Relaxed structures: I4/mmm ZrAl3(001) on P63/mmc Mg(0001)

8 cells of ZrAl3(001) on 15 of Mg(0001), with [110] along [7-5-20]; the film is strained by +2.2% and −1.7% in the plane and +0.0% along its normal. The learned potential PET-MAD placed the film on the substrate, for up to three pairs of terminations. DFT then relaxed up to 6 Å on each side of the interface, with the rest of the substrate held and the rest of the film rigid, and the same atoms of each slab alone.

The interface (96 Al, 75 Mg and 32 Zr atoms), relaxed in r2SCAN+rVV10:
203
Lattice="-3.1418 10.8834 0 -10.9962 -2.7208 0 0 0 40.96" pbc="T T F"
Mg -9.425 -1.814 6.656
Mg -10.996 0.907 6.656
Mg -7.854 0.907 6.656
Mg -4.712 0.907 6.656
Mg -1.571 0.907 6.656
Mg -12.567 3.628 6.656
Mg -9.425 3.628 6.656
Mg -6.283 3.628 6.656
Mg -3.142 3.628 6.656
Mg -10.996 6.349 6.656
Mg -7.854 6.349 6.656
Mg -4.713 6.349 6.656
Mg -9.425 9.07 6.656
Mg -6.283 9.07 6.656
Mg -3.142 9.07 6.656
Mg -10.995 -0.908 9.272
Mg -7.853 -0.908 9.272
Mg -4.711 -0.908 9.272
Mg -9.424 1.813 9.272
Mg -6.282 1.813 9.272
Mg -3.14 1.813 9.272
Mg -10.995 4.534 9.272
Mg -7.853 4.534 9.272
Mg -4.711 4.534 9.272
Mg -1.57 4.534 9.272
Mg -12.566 7.255 9.272
Mg -9.424 7.255 9.272
Mg -6.282 7.255 9.272
Mg -3.14 7.255 9.272
Mg -4.711 9.975 9.272
Mg -9.425 -1.814 11.869
Mg -10.996 0.907 11.869
Mg -7.854 0.907 11.869
Mg -4.713 0.907 11.869
Mg -1.571 0.907 11.869
Mg -12.567 3.628 11.869
Mg -9.425 3.628 11.869
Mg -6.283 3.628 11.869
Mg -3.142 3.628 11.869
Mg -10.996 6.349 11.869
Mg -7.854 6.349 11.869
Mg -4.713 6.349 11.869
Mg -9.425 9.07 11.869
Mg -6.283 9.069 11.869
Mg -3.142 9.069 11.869
Mg -11.064 -0.869 14.447
Mg -7.872 -0.939 14.401
Mg -4.712 -0.92 14.412
Mg -9.455 1.804 14.415
Mg -6.3 1.773 14.436
Mg -10.987 4.539 14.412
Mg -7.817 4.5 14.39
Mg -9.362 7.217 14.38
Mg -6.237 7.238 14.39
Mg -12.549 7.285 14.401
Mg -3.117 7.288 14.436
Mg -4.719 10.004 14.415
Mg -3.203 1.829 14.493
Mg -4.73 4.542 14.486
Mg -1.617 4.578 14.493
Mg -7.978 0.823 16.916
Mg -9.307 3.671 16.905
Mg -10.9 6.476 16.863
Mg -9.489 8.919 16.86
Mg -6.262 8.939 16.904
Mg -3.131 9.212 16.917
Mg -9.664 -1.68 16.979
Mg -7.557 6.174 16.968
Mg -1.786 0.871 17.087
Mg -11.078 1.105 17.088
Mg -6.174 3.379 17.082
Mg -4.444 6.37 17.084
Mg -4.885 0.583 17.162
Mg -3.125 3.611 17.197
Mg -12.376 3.933 17.164
Al -3.283 -0.724 19.431
Al -9.512 0.44 19.416
Al -6.812 1.299 19.437
Al -1.324 2.57 19.414
Al -10.446 3.191 19.431
Al -7.741 4.049 19.405
Al -4.936 4.655 19.405
Al -8.61 6.775 19.446
Al -5.815 7.388 19.405
Al -2.969 7.958 19.437
Al -3.575 10.726 19.417
Al -6.013 -1.374 19.524
Al -4.076 1.97 19.479
Al -2.18 5.253 19.478
Al -11.249 5.88 19.523
Al -11.786 8.609 19.467
Al -10.544 -1.177 21.514
Al -5.067 0.251 21.545
Al -8.626 2.248 21.492
Al -3.127 3.611 21.542
Al -12.184 4.249 21.545
Al -6.708 5.677 21.504
Al -4.698 9.053 21.492
Zr -7.819 -0.459 21.629
Zr -2.299 0.892 21.599
Zr -11.355 1.531 21.599
Zr -5.897 2.969 21.599
Zr -9.431 4.957 21.614
Zr -3.956 6.33 21.599
Zr -12.946 6.987 21.629
Al -10.196 7.691 21.576
Zr -7.446 8.396 21.614
Al -8.817 -2.174 23.662
Al -6.066 -1.482 23.668
Al -3.317 -0.799 23.654
Al -0.567 -0.14 23.657
Al -9.596 0.547 23.657
Al -6.85 1.243 23.657
Al -4.103 1.922 23.656
Al -1.348 2.583 23.657
Al -10.4 3.258 23.654
Al -7.654 3.954 23.653
Al -4.906 4.638 23.656
Al -2.152 5.3 23.655
Al -11.182 5.981 23.668
Al -8.431 6.673 23.657
Al -5.688 7.359 23.653
Al -2.939 8.018 23.657
Zr -7.839 -0.471 25.695
Zr -2.341 0.889 25.695
Zr -11.374 1.57 25.695
Zr -5.876 2.93 25.695
Zr -9.41 4.971 25.695
Zr -3.912 6.331 25.695
Zr -12.945 7.011 25.695
Zr -7.447 8.372 25.695
Al -10.589 -1.15 25.808
Al -5.09 0.21 25.808
Al -8.625 2.251 25.808
Al -3.127 3.611 25.808
Al -12.159 4.291 25.808
Al -6.661 5.652 25.808
Al -10.196 7.693 25.808
Al -4.698 9.053 25.808
Al -6.071 -1.488 27.943
Al -0.573 -0.127 27.943
Al -9.605 0.553 27.943
Al -4.107 1.913 27.943
Al -7.642 3.954 27.943
Al -2.144 5.315 27.943
Al -11.176 5.995 27.943
Al -5.678 7.355 27.943
Al -8.819 -2.171 27.955
Al -3.321 -0.811 27.955
Al -6.856 1.23 27.955
Al -1.358 2.59 27.955
Al -10.39 3.271 27.955
Al -4.892 4.631 27.955
Al -8.427 6.671 27.955
Al -2.928 8.032 27.955
Al -7.839 -0.472 30.044
Al -2.341 0.889 30.044
Al -11.373 1.569 30.044
Al -5.875 2.929 30.044
Al -9.409 4.97 30.044
Al -3.911 6.33 30.044
Al -12.944 7.011 30.044
Al -7.446 8.371 30.044
Zr -10.586 -1.153 30.204
Zr -5.088 0.207 30.204
Zr -8.623 2.248 30.204
Zr -3.125 3.608 30.204
Zr -12.157 4.288 30.204
Zr -6.659 5.649 30.204
Zr -10.194 7.689 30.204
Zr -4.696 9.05 30.204
Al -8.821 -2.166 32.224
Al -6.073 -1.49 32.217
Al -3.323 -0.806 32.224
Al -0.575 -0.13 32.217
Al -9.607 0.55 32.217
Al -6.857 1.235 32.224
Al -4.109 1.911 32.217
Al -1.359 2.595 32.224
Al -10.392 3.275 32.224
Al -7.644 3.951 32.217
Al -4.894 4.636 32.224
Al -2.146 5.312 32.217
Al -11.178 5.992 32.217
Al -8.428 6.676 32.224
Al -5.68 7.352 32.217
Al -2.93 8.037 32.224
Zr -10.594 -1.151 34.172
Zr -5.096 0.21 34.172
Zr -8.63 2.25 34.172
Zr -3.132 3.611 34.172
Zr -12.165 4.291 34.172
Zr -6.667 5.651 34.172
Zr -10.201 7.692 34.172
Zr -4.703 9.052 34.172
Al -7.845 -0.468 34.356
Al -2.347 0.892 34.356
Al -11.38 1.572 34.356
Al -5.882 2.933 34.356
Al -9.416 4.973 34.356
Al -3.918 6.334 34.356
Al -12.951 7.014 34.356
Al -7.453 8.375 34.356

The strained slab of I4/mmm ZrAl3(001) alone (96 Al and 32 Zr atoms), relaxed in r2SCAN+rVV10:
128
Lattice="-3.1418 10.8834 0 -10.9962 -2.7208 0 0 0 28" pbc="T T F"
Al -8.817 -2.176 6.56
Al -6.068 -1.496 6.573
Al -3.319 -0.815 6.56
Al -0.57 -0.135 6.574
Al -9.603 0.545 6.573
Al -6.854 1.225 6.56
Al -4.105 1.905 6.573
Al -1.356 2.585 6.56
Al -10.388 3.266 6.56
Al -7.639 3.946 6.573
Al -4.89 4.626 6.56
Al -2.141 5.306 6.573
Al -11.174 5.987 6.573
Al -8.424 6.667 6.56
Al -5.676 7.347 6.573
Al -2.926 8.027 6.56
Al -10.584 -1.156 8.659
Zr -7.835 -0.475 8.7
Al -5.086 0.205 8.659
Zr -2.337 0.885 8.7
Zr -11.37 1.565 8.7
Al -8.621 2.245 8.659
Zr -5.872 2.926 8.7
Al -3.123 3.606 8.659
Al -12.155 4.286 8.659
Zr -9.406 4.966 8.7
Al -6.657 5.646 8.659
Zr -3.908 6.327 8.7
Zr -12.941 7.007 8.7
Al -10.192 7.687 8.659
Zr -7.443 8.367 8.7
Al -4.694 9.047 8.659
Al -8.817 -2.176 10.759
Al -6.068 -1.496 10.764
Al -3.319 -0.816 10.759
Al -0.57 -0.135 10.765
Al -9.602 0.545 10.764
Al -6.854 1.225 10.759
Al -4.104 1.906 10.764
Al -1.355 2.585 10.759
Al -10.388 3.266 10.759
Al -7.639 3.946 10.764
Al -4.89 4.626 10.759
Al -2.141 5.307 10.764
Al -11.173 5.987 10.764
Al -8.424 6.667 10.759
Al -5.675 7.347 10.764
Al -2.926 8.027 10.759
Zr -7.835 -0.476 12.794
Zr -2.337 0.885 12.794
Zr -11.37 1.565 12.794
Zr -5.872 2.925 12.794
Zr -9.406 4.966 12.794
Zr -3.908 6.327 12.794
Zr -12.941 7.007 12.794
Zr -7.442 8.367 12.794
Al -10.584 -1.155 12.907
Al -5.086 0.206 12.907
Al -8.621 2.246 12.907
Al -3.123 3.607 12.907
Al -12.155 4.287 12.907
Al -6.657 5.647 12.907
Al -10.192 7.688 12.907
Al -4.694 9.048 12.907
Al -6.067 -1.492 15.043
Al -0.569 -0.132 15.043
Al -9.601 0.548 15.043
Al -4.103 1.909 15.043
Al -7.638 3.95 15.043
Al -2.14 5.31 15.043
Al -11.172 5.99 15.043
Al -5.674 7.351 15.043
Al -8.815 -2.176 15.055
Al -3.317 -0.815 15.055
Al -6.851 1.225 15.055
Al -1.353 2.586 15.055
Al -10.386 3.266 15.055
Al -4.888 4.626 15.055
Al -8.422 6.667 15.055
Al -2.924 8.027 15.055
Al -7.834 -0.476 17.144
Al -2.336 0.884 17.144
Al -11.369 1.564 17.144
Al -5.871 2.925 17.144
Al -9.405 4.965 17.144
Al -3.907 6.326 17.144
Al -12.94 7.006 17.144
Al -7.442 8.366 17.144
Zr -10.582 -1.158 17.303
Zr -5.084 0.202 17.303
Zr -8.619 2.243 17.303
Zr -3.121 3.604 17.303
Zr -12.153 4.284 17.303
Zr -6.655 5.644 17.303
Zr -10.19 7.685 17.303
Zr -4.691 9.045 17.303
Al -8.817 -2.171 19.324
Al -6.069 -1.495 19.317
Al -3.319 -0.811 19.324
Al -0.571 -0.135 19.317
Al -9.603 0.546 19.317
Al -6.853 1.23 19.324
Al -4.105 1.906 19.317
Al -1.355 2.591 19.324
Al -10.388 3.271 19.324
Al -7.64 3.947 19.317
Al -4.89 4.631 19.324
Al -2.141 5.307 19.317
Al -11.174 5.987 19.317
Al -8.424 6.672 19.324
Al -5.676 7.348 19.317
Al -2.926 8.032 19.324
Zr -10.59 -1.155 21.272
Zr -5.092 0.205 21.272
Zr -8.626 2.246 21.272
Zr -3.128 3.606 21.272
Zr -12.161 4.286 21.272
Zr -6.663 5.647 21.272
Zr -10.197 7.687 21.272
Zr -4.699 9.048 21.272
Al -7.841 -0.473 21.456
Al -2.343 0.888 21.456
Al -11.376 1.568 21.456
Al -5.878 2.928 21.456
Al -9.412 4.969 21.456
Al -3.914 6.329 21.456
Al -12.947 7.01 21.456
Al -7.448 8.37 21.456

The interface (96 Al, 75 Mg and 32 Zr atoms), relaxed in r2SCAN+rVV10:
203
Lattice="-3.1418 10.8834 0 -10.9962 -2.7208 0 0 0 40.96" pbc="T T F"
Mg -9.425 -1.814 6.682
Mg -10.996 0.907 6.682
Mg -7.854 0.907 6.682
Mg -4.712 0.907 6.682
Mg -1.571 0.907 6.682
Mg -12.567 3.628 6.682
Mg -9.425 3.628 6.682
Mg -6.283 3.628 6.682
Mg -3.142 3.628 6.682
Mg -10.996 6.349 6.682
Mg -7.854 6.349 6.682
Mg -4.713 6.349 6.682
Mg -9.425 9.07 6.682
Mg -6.283 9.07 6.682
Mg -3.142 9.07 6.682
Mg -10.995 -0.908 9.298
Mg -7.853 -0.908 9.298
Mg -4.711 -0.908 9.298
Mg -9.424 1.813 9.298
Mg -6.282 1.813 9.298
Mg -3.14 1.813 9.298
Mg -10.995 4.534 9.298
Mg -7.853 4.534 9.298
Mg -4.711 4.534 9.298
Mg -1.57 4.534 9.298
Mg -12.566 7.255 9.298
Mg -9.424 7.255 9.298
Mg -6.282 7.255 9.298
Mg -3.14 7.255 9.298
Mg -4.711 9.975 9.298
Mg -9.425 -1.814 11.895
Mg -10.996 0.907 11.895
Mg -7.854 0.907 11.895
Mg -4.713 0.907 11.895
Mg -1.571 0.907 11.895
Mg -12.567 3.628 11.895
Mg -9.425 3.628 11.895
Mg -6.283 3.628 11.895
Mg -3.142 3.628 11.895
Mg -10.996 6.349 11.895
Mg -7.854 6.349 11.895
Mg -4.713 6.349 11.895
Mg -9.425 9.07 11.895
Mg -6.283 9.069 11.895
Mg -3.142 9.069 11.895
Mg -4.57 -0.98 14.43
Mg -10.891 -0.852 14.44
Mg -7.761 -0.745 14.419
Mg -3.006 1.727 14.43
Mg -4.806 4.373 14.419
Mg -6.278 7.138 14.439
Mg -9.566 1.93 14.454
Mg -1.69 4.506 14.455
Mg -11.133 4.614 14.509
Mg -8.026 4.6 14.455
Mg -3.228 7.185 14.542
Mg -12.55 7.365 14.542
Mg -9.461 7.374 14.456
Mg -4.634 9.931 14.49
Mg -6.228 1.782 14.731
Mg -8.599 -1.77 17.069
Mg -5.899 -0.778 17.088
Mg -3.137 -0.004 17.063
Mg -0.353 0.436 17.079
Mg -11.641 0.58 17.068
Mg -8.429 1.12 17.099
Mg -3.849 2.774 17.089
Mg -12.514 3.312 17.076
Mg -9.662 3.763 17.111
Mg -6.756 4.016 17.099
Mg -4.338 5.608 17.07
Mg -13.472 5.965 17.132
Mg -10.696 6.459 17.076
Mg -7.892 7.067 17.068
Mg -5.266 8.248 17.079
Al -1.904 1.565 19.363
Al -10.841 2.199 19.426
Al -8.896 5.566 19.426
Al -3.416 7.021 19.41
Al -12.502 7.609 19.411
Al -7.02 9.027 19.362
Zr -10.118 -0.538 19.511
Al -7.367 0.12 19.541
Zr -4.661 0.875 19.543
Al -5.36 3.597 19.542
Zr -2.611 4.302 19.505
Zr -11.644 4.908 19.537
Zr -6.164 6.309 19.512
Zr -9.744 8.271 19.505
Zr -4.273 9.721 19.538
Zr -8.097 2.859 19.611
Al -11.106 -2.212 21.538
Al -8.36 -1.572 21.537
Al -5.593 -0.876 21.537
Al -2.863 -0.162 21.527
Al -11.874 0.506 21.52
Al -3.61 2.559 21.538
Al -12.648 3.229 21.546
Al -4.391 5.304 21.537
Al -13.449 5.95 21.537
Al -10.692 6.616 21.546
Al -7.947 7.308 21.52
Al -5.21 8.002 21.538
Al -9.135 1.169 21.563
Al -6.367 1.861 21.576
Al -9.9 3.901 21.554
Al -7.152 4.603 21.564
Zr -10.112 -0.522 23.582
Zr -4.606 0.844 23.579
Zr -8.14 2.884 23.588
Zr -2.641 4.252 23.581
Zr -11.675 4.925 23.583
Zr -6.176 6.296 23.582
Zr -9.716 8.322 23.581
Zr -4.225 9.694 23.576
Al -7.36 0.157 23.714
Al -1.862 1.529 23.701
Al -10.891 2.204 23.706
Al -5.388 3.573 23.715
Al -8.925 5.607 23.706
Al -3.428 6.975 23.699
Al -12.468 7.643 23.699
Al -6.969 9.009 23.701
Al -11.089 -2.216 25.837
Al -8.34 -1.533 25.825
Al -5.59 -0.856 25.837
Al -2.842 -0.172 25.825
Al -11.875 0.508 25.825
Al -9.125 1.185 25.837
Al -6.377 1.868 25.825
Al -3.627 2.545 25.837
Al -12.659 3.225 25.837
Al -9.911 3.909 25.825
Al -7.161 4.586 25.837
Al -4.413 5.269 25.825
Al -13.446 5.95 25.825
Al -10.696 6.626 25.837
Al -7.947 7.31 25.825
Al -5.198 7.987 25.837
Al -10.111 -0.515 27.973
Al -4.612 0.845 27.973
Al -8.147 2.886 27.973
Al -2.649 4.247 27.973
Al -11.681 4.927 27.973
Al -6.183 6.287 27.973
Al -9.718 8.328 27.973
Al -4.22 9.688 27.973
Zr -7.361 0.165 28.085
Zr -1.863 1.525 28.085
Zr -10.896 2.205 28.085
Zr -5.397 3.566 28.085
Zr -8.932 5.606 28.085
Zr -3.434 6.967 28.085
Zr -12.466 7.647 28.085
Zr -6.968 9.008 28.085
Al -11.096 -2.219 30.098
Al -8.344 -1.536 30.103
Al -5.598 -0.858 30.098
Al -2.846 -0.176 30.103
Al -11.878 0.504 30.103
Al -9.133 1.182 30.098
Al -6.38 1.865 30.103
Al -3.635 2.543 30.098
Al -12.667 3.223 30.098
Al -9.915 3.905 30.103
Al -7.169 4.583 30.098
Al -4.417 5.266 30.103
Al -13.449 5.946 30.103
Al -10.703 6.624 30.098
Al -7.951 7.306 30.103
Al -5.205 7.984 30.098
Zr -7.364 0.165 32.131
Zr -1.866 1.525 32.131
Zr -10.898 2.205 32.131
Zr -5.4 3.566 32.131
Zr -8.935 5.606 32.131
Zr -3.437 6.967 32.131
Zr -12.469 7.647 32.131
Zr -6.971 9.008 32.131
Al -10.115 -0.514 32.225
Al -4.617 0.846 32.225
Al -8.151 2.887 32.225
Al -2.653 4.247 32.225
Al -11.686 4.927 32.225
Al -6.188 6.288 32.225
Al -9.722 8.328 32.225
Al -4.224 9.689 32.225
Al -11.097 -2.214 34.326
Al -8.344 -1.535 34.334
Al -5.599 -0.854 34.326
Al -2.846 -0.175 34.334
Al -11.879 0.505 34.334
Al -9.134 1.187 34.326
Al -6.381 1.866 34.334
Al -3.636 2.547 34.326
Al -12.668 3.227 34.326
Al -9.915 3.906 34.334
Al -7.17 4.588 34.326
Al -4.417 5.267 34.334
Al -13.45 5.947 34.334
Al -10.705 6.628 34.326
Al -7.951 7.308 34.334
Al -5.207 7.989 34.326

The strained slab of I4/mmm ZrAl3(001) alone (96 Al and 32 Zr atoms), relaxed in r2SCAN+rVV10:
128
Lattice="-3.1418 10.8834 0 -10.9962 -2.7208 0 0 0 28" pbc="T T F"
Al -7.353 0.164 6.507
Al -1.855 1.525 6.507
Al -10.887 2.205 6.506
Al -5.389 3.565 6.507
Al -8.924 5.606 6.507
Al -3.426 6.966 6.507
Al -12.458 7.647 6.507
Al -6.96 9.007 6.507
Zr -10.102 -0.516 6.702
Zr -4.604 0.844 6.702
Zr -8.138 2.885 6.702
Zr -2.64 4.245 6.702
Zr -11.673 4.926 6.702
Zr -6.175 6.286 6.702
Zr -9.709 8.327 6.702
Zr -4.211 9.687 6.702
Al -8.334 -1.536 8.645
Al -2.836 -0.175 8.645
Al -11.868 0.505 8.645
Al -6.371 1.865 8.645
Al -9.905 3.906 8.645
Al -4.407 5.266 8.645
Al -13.439 5.946 8.645
Al -7.941 7.307 8.645
Al -11.084 -2.216 8.659
Al -5.585 -0.856 8.659
Al -9.12 1.185 8.659
Al -3.622 2.545 8.659
Al -12.654 3.225 8.659
Al -7.156 4.586 8.659
Al -10.691 6.626 8.659
Al -5.193 7.987 8.659
Zr -10.102 -0.516 10.694
Zr -4.604 0.845 10.695
Zr -8.138 2.885 10.695
Zr -2.64 4.246 10.694
Zr -11.673 4.926 10.694
Zr -6.175 6.286 10.694
Zr -9.709 8.327 10.694
Zr -4.211 9.688 10.694
Al -7.352 0.164 10.823
Al -1.854 1.525 10.823
Al -10.887 2.205 10.823
Al -5.389 3.566 10.823
Al -8.923 5.606 10.823
Al -3.425 6.967 10.823
Al -12.458 7.647 10.823
Al -6.96 9.007 10.823
Al -8.333 -1.534 12.942
Al -2.835 -0.174 12.942
Al -11.868 0.506 12.942
Al -6.37 1.867 12.942
Al -9.904 3.908 12.942
Al -4.406 5.268 12.942
Al -13.438 5.948 12.942
Al -7.94 7.309 12.942
Al -11.082 -2.218 12.955
Al -5.583 -0.857 12.955
Al -9.118 1.183 12.955
Al -3.62 2.544 12.955
Al -12.652 3.224 12.955
Al -7.154 4.584 12.955
Al -10.689 6.625 12.955
Al -5.191 7.985 12.955
Al -10.104 -0.516 15.091
Al -4.605 0.844 15.091
Al -8.14 2.885 15.091
Al -2.642 4.245 15.091
Al -11.674 4.925 15.091
Al -6.176 6.286 15.091
Al -9.711 8.326 15.091
Al -4.213 9.687 15.091
Zr -7.354 0.163 15.203
Zr -1.856 1.524 15.203
Zr -10.888 2.204 15.203
Zr -5.39 3.564 15.203
Zr -8.925 5.605 15.203
Zr -3.427 6.965 15.203
Zr -12.459 7.646 15.203
Zr -6.961 9.006 15.203
Al -11.089 -2.22 17.216
Al -8.337 -1.538 17.22
Al -5.591 -0.86 17.216
Al -2.839 -0.178 17.22
Al -11.871 0.503 17.22
Al -9.125 1.181 17.216
Al -6.373 1.863 17.22
Al -3.627 2.541 17.216
Al -12.66 3.221 17.216
Al -9.908 3.904 17.22
Al -7.162 4.582 17.216
Al -4.41 5.264 17.22
Al -13.442 5.944 17.22
Al -10.696 6.622 17.216
Al -7.944 7.305 17.22
Al -5.198 7.983 17.216
Zr -7.357 0.163 19.248
Zr -1.859 1.524 19.248
Zr -10.891 2.204 19.248
Zr -5.393 3.564 19.248
Zr -8.928 5.605 19.248
Zr -3.43 6.965 19.248
Zr -12.462 7.645 19.248
Zr -6.964 9.006 19.248
Al -10.108 -0.516 19.343
Al -4.61 0.844 19.343
Al -8.144 2.885 19.343
Al -2.646 4.245 19.343
Al -11.679 4.926 19.343
Al -6.181 6.286 19.343
Al -9.715 8.327 19.343
Al -4.217 9.687 19.343
Al -11.09 -2.216 21.443
Al -5.592 -0.856 21.443
Al -9.127 1.185 21.443
Al -3.629 2.546 21.443
Al -12.661 3.226 21.443
Al -7.163 4.586 21.443
Al -10.698 6.627 21.443
Al -5.2 7.987 21.443
Al -8.337 -1.537 21.451
Al -2.839 -0.176 21.451
Al -11.871 0.504 21.451
Al -6.373 1.864 21.451
Al -9.908 3.905 21.451
Al -4.41 5.265 21.451
Al -13.442 5.946 21.451
Al -7.944 7.306 21.451
